Relaxed crystal structures

Ca2Cr2O5 (Ima2), relaxed in r2SCAN+U:
{"group": "Ima2", "cell": {"a": 14.943, "b": 5.523, "c": 5.341}, "sites": [["Ca", "8c", 0.1039, 0.0214, 0.492], ["Cr", "4a", 0, 0, -0.0033], ["Cr", "4b", 0.25, 0.9337, 0.9431], ["O", "8c", 0.987, 0.2517, 0.2454], ["O", "8c", 0.1357, 0.0576, 0.0065], ["O", "4b", 0.25, 0.8802, 0.5894]]}

Fe3CrO6 (R3), relaxed in r2SCAN+U:
{"group": "R3", "cell": {"a": 5.037, "c": 13.698}, "sites": [["Cr", "3a", 0, 0, 0.349], ["Fe", "3a", 0, 0, 0.1427], ["Fe", "3a", 0, 0, 0.649], ["Fe", "3a", 0, 0, 0.8575], ["O", "9b", 0.303, 0, 0.2534], ["O", "9b", 0.6966, 0.0071, 0.7513]]}

Fe3CrO6 (Cmc21), relaxed in r2SCAN+U:
{"group": "Cmc2_1", "cell": {"a": 3.025, "b": 14.717, "c": 9.465}, "sites": [["Cr", "4a", 0, 0.3861, 0.135], ["Fe", "4a", 0, 0.6132, 0.0685], ["Fe", "4a", 0, 0.0416, 0.3636], ["Fe", "4a", 0, 0.735, 0.3629], ["O", "4a", 0, 0.8421, -0.004], ["O", "4a", 0, 0.4954, -0.0061], ["O", "4a", 0, 0.1718, 0.0028], ["O", "4a", 0, 0.9428, 0.2325], ["O", "4a", 0, 0.6099, 0.2647], ["O", "4a", 0, 0.2813, 0.2578]]}

TlFe2CrO6 (R3), relaxed in r2SCAN+U:
{"group": "R3", "cell": {"a": 5.218, "c": 13.956}, "sites": [["Cr", "3a", 0, 0, 0.345], ["Fe", "3a", 0, 0, 0.1368], ["Fe", "3a", 0, 0, 0.6543], ["Tl", "3a", 0, 0, 0.8705], ["O", "9b", 0.2588, 0.9531, 0.2502], ["O", "9b", 0.6785, 0.994, 0.7426]]}

Fe2CrO4 (Imma), relaxed in r2SCAN+U:
{"group": "Imma", "cell": {"a": 6.03, "b": 6.017, "c": 8.304}, "sites": [["Fe", "4e", 0, 0.25, 0.123], ["Fe", "4b", 0, 0, 0.5], ["Cr", "4d", 0.25, 0.25, 0.75], ["O", "8h", 0, 0.9701, 0.2565], ["O", "8i", 0.2746, 0.25, 0.9901]]}

TlFeCrO5 (Ima2), relaxed in r2SCAN+U:
{"group": "Ima2", "cell": {"a": 10.959, "b": 9.214, "c": 5.512}, "sites": [["Tl", "4b", 0.25, 0.8972, 0.555], ["Fe", "4b", 0.25, 0.1711, 0.0287], ["Cr", "4a", 0, 0, 0.0827], ["O", "4b", 0.25, 0.1589, 0.3592], ["O", "8c", 0.1162, 0.0593, 0.9051], ["O", "8c", 0.0497, 0.8711, 0.2502]]}

Fe3CrO6 (C2), relaxed in r2SCAN+U:
{"group": "C2", "cell": {"a": 8.443, "b": 8.376, "c": 6.405, "beta": 107.58}, "sites": [["Cr", "4c", 0.0836, 0, 0.3155], ["Fe", "4c", 0.336, 0.2438, 0.3183], ["Fe", "2a", 0, 0.2647, 0], ["Fe", "4c", 0.1817, 0.6249, 0.1713], ["Fe", "2b", 0, 0.3819, 0.5], ["O", "2a", 0, 0.031, 0], ["O", "2a", 0, 0.5022, 0], ["O", "4c", 0.2411, 0.2541, 0.0059], ["O", "4c", 0.0919, 0.2437, 0.3298], ["O", "4c", 0.8255, 0.515, 0.3535], ["O", "4c", 0.3535, 0.4896, 0.3501], ["O", "4c", 0.0792, 0.7623, 0.3356]]}

Fe3CrO6 (P1), relaxed in r2SCAN+U:
{"group": "P1", "cell": {"a": 5.938, "b": 5.936, "c": 6.421, "alpha": 102.06, "beta": 102.19, "gamma": 90.07}, "sites": [["Fe", "1a", 0.914, 0.914, 0.693], ["Fe", "1a", 0.0848, 0.5853, 0.3075], ["Cr", "1a", 0.0746, 0.089, 0.307], ["Cr", "1a", 0.4108, 0.9198, 0.6599], ["Fe", "1a", 0.7279, 0.2729, -0.011], ["Fe", "1a", 0.5532, 0.8133, 0.1578], ["Fe", "1a", 0.1929, 0.447, 0.8183], ["Fe", "1a", 0.6077, 0.3879, 0.4892], ["O", "1a", 0.9694, 0.0366, 0.997], ["O", "1a", 0.4879, 0.5101, -0.008], ["O", "1a", 0.9819, 0.4991, -0.006], ["O", "1a", 0.4964, 0.0145, 0.9704], ["O", "1a", 0.8387, 0.3404, 0.318], ["O", "1a", 0.6553, 0.1594, 0.6618], ["O", "1a", 0.3027, 0.347, 0.3398], ["O", "1a", 0.6519, 0.6948, 0.636], ["O", "1a", 0.8577, 0.8507, 0.3354], ["O", "1a", 0.1528, 0.142, 0.6393], ["O", "1a", 0.3127, 0.8543, 0.3303], ["O", "1a", 0.1584, 0.6867, 0.6524]]}
